Relaxed surfaces of Ru3Ti5 (P4/mmm)

Miller indices refer to the conventional cell with roughly a = 3.1 Å, c = 12.7 Å. A slab's termination, or an adsorbate's site, needn't be the most stable one. Unless it was free, the lattice is the bulk crystal's, which may come from another functional.

A (001) slab (Ru3Ti5), relaxed in r2SCAN with the first 4 atoms held:
8
Lattice="3.0642 0 0 0 3.0642 0 0 0 25.6983" pbc="T T F"
Ru 0 0 10.689
Ti 1.532 1.532 12.232
Ru 0 0 13.767
Ti 1.532 1.532 15.302
Ti 0 0 7.448
Ti 1.532 1.532 9.155
Ru 0 0 16.899
Ti 1.532 1.532 18.298
